Relaxed structures: Cu(001) on TaN-ended TaN(0001) (ε-TaN structure)

The metal film is strained to fit the substrate, and the learned potential PET-MAD placed it. DFT then relaxed the substrate's upper half and the film's two nearest planes, with the rest of the film rigid.

The substrate's slab alone (36 N and 36 Ta atoms), relaxed in r2SCAN+rVV10:
72
Lattice="10.378 0 0 5.189 8.9876 0 0 0 25.7199" pbc="T T F"
Ta 2.595 1.499 5.5
Ta 7.784 1.499 5.5
Ta 5.187 2.997 5.5
Ta 10.376 2.997 5.5
Ta 5.189 5.993 5.5
Ta 10.379 5.993 5.5
Ta 7.781 7.49 5.5
Ta 12.97 7.49 5.5
Ta 0 0.001 6.877
N 2.028 0.001 6.921
Ta 5.189 0.001 6.877
N 7.217 0.001 6.921
N 4.175 1.757 6.923
N 9.364 1.757 6.923
N 1.579 2.737 6.92
N 6.768 2.737 6.92
Ta 2.594 4.495 6.877
N 4.623 4.495 6.921
Ta 7.783 4.495 6.877
N 9.812 4.495 6.921
N 6.769 6.251 6.923
N 11.958 6.251 6.923
N 4.174 7.231 6.92
N 9.363 7.231 6.92
Ta 2.595 1.498 8.369
Ta 7.783 1.498 8.369
Ta 5.189 2.996 8.369
Ta 10.378 2.996 8.369
Ta 5.189 5.992 8.369
Ta 10.378 5.992 8.369
Ta 7.784 7.49 8.369
Ta 12.973 7.49 8.369
Ta -0.001 -0.001 9.75
Ta 5.188 -0.001 9.75
Ta 2.594 4.493 9.75
Ta 7.782 4.493 9.75
N 2.027 -0.001 9.812
N 7.216 -0.001 9.812
N 4.174 1.756 9.812
N 9.363 1.756 9.812
N 1.579 2.736 9.812
N 6.768 2.736 9.812
N 4.622 4.493 9.812
N 9.811 4.493 9.812
N 6.769 6.25 9.812
N 11.958 6.25 9.812
N 4.174 7.23 9.812
N 9.363 7.23 9.812
Ta 2.593 1.497 11.384
Ta 7.782 1.497 11.384
Ta 5.187 2.995 11.384
Ta 10.376 2.995 11.384
Ta 5.187 5.99 11.384
Ta 10.376 5.99 11.384
Ta 7.782 7.489 11.384
Ta 12.971 7.489 11.384
N 4.222 1.669 12.567
N 9.411 1.669 12.567
N 6.816 2.821 12.567
N 12.005 2.821 12.567
N 4.521 4.492 12.567
Ta 7.781 4.492 12.566
N 9.71 4.492 12.567
Ta 12.97 4.492 12.566
N 6.817 6.163 12.567
N 12.006 6.163 12.567
N 9.411 7.315 12.567
N 14.6 7.315 12.568
N 7.116 8.986 12.567
Ta 10.375 8.986 12.566
N 12.305 8.986 12.567
Ta 15.564 8.986 12.566

The strained film alone (60 Cu atoms), relaxed in r2SCAN+rVV10:
60
Lattice="10.378 0 0 5.189 8.9876 0 0 0 25.7199" pbc="T T F"
Cu 2.24 0.146 14.831
Cu 5.699 0.146 14.831
Cu 9.159 0.146 14.831
Cu 3.97 1.944 14.831
Cu 7.429 1.944 14.831
Cu 10.888 1.944 14.831
Cu 2.24 3.741 14.831
Cu 5.699 3.741 14.831
Cu 9.159 3.741 14.831
Cu 3.97 5.539 14.831
Cu 7.429 5.539 14.831
Cu 10.888 5.539 14.831
Cu 5.699 7.336 14.831
Cu 9.159 7.336 14.831
Cu 12.618 7.336 14.831
Cu 0.511 0.147 16.597
Cu 3.97 0.147 16.597
Cu 7.429 0.147 16.597
Cu 2.24 1.945 16.597
Cu 5.7 1.945 16.597
Cu 9.159 1.945 16.597
Cu 3.97 3.742 16.597
Cu 7.429 3.742 16.597
Cu 10.889 3.742 16.597
Cu 5.7 5.54 16.597
Cu 9.159 5.54 16.597
Cu 12.618 5.54 16.597
Cu 7.429 7.337 16.597
Cu 10.889 7.337 16.597
Cu 14.348 7.337 16.597
Cu 2.241 0.149 18.434
Cu 5.7 0.149 18.434
Cu 9.159 0.149 18.434
Cu 3.97 1.946 18.434
Cu 7.43 1.946 18.434
Cu 10.889 1.946 18.434
Cu 2.241 3.744 18.434
Cu 5.7 3.744 18.434
Cu 9.159 3.744 18.434
Cu 3.97 5.541 18.434
Cu 7.43 5.541 18.434
Cu 10.889 5.541 18.434
Cu 5.7 7.339 18.434
Cu 9.159 7.339 18.434
Cu 12.619 7.339 18.434
Cu 0.511 0.148 20.214
Cu 3.97 0.148 20.214
Cu 7.43 0.148 20.214
Cu 2.241 1.946 20.214
Cu 5.7 1.946 20.214
Cu 9.159 1.946 20.214
Cu 3.97 3.744 20.214
Cu 7.43 3.744 20.214
Cu 10.889 3.744 20.214
Cu 5.7 5.541 20.214
Cu 9.159 5.541 20.214
Cu 12.619 5.541 20.214
Cu 7.43 7.339 20.214
Cu 10.889 7.339 20.214
Cu 14.348 7.339 20.214
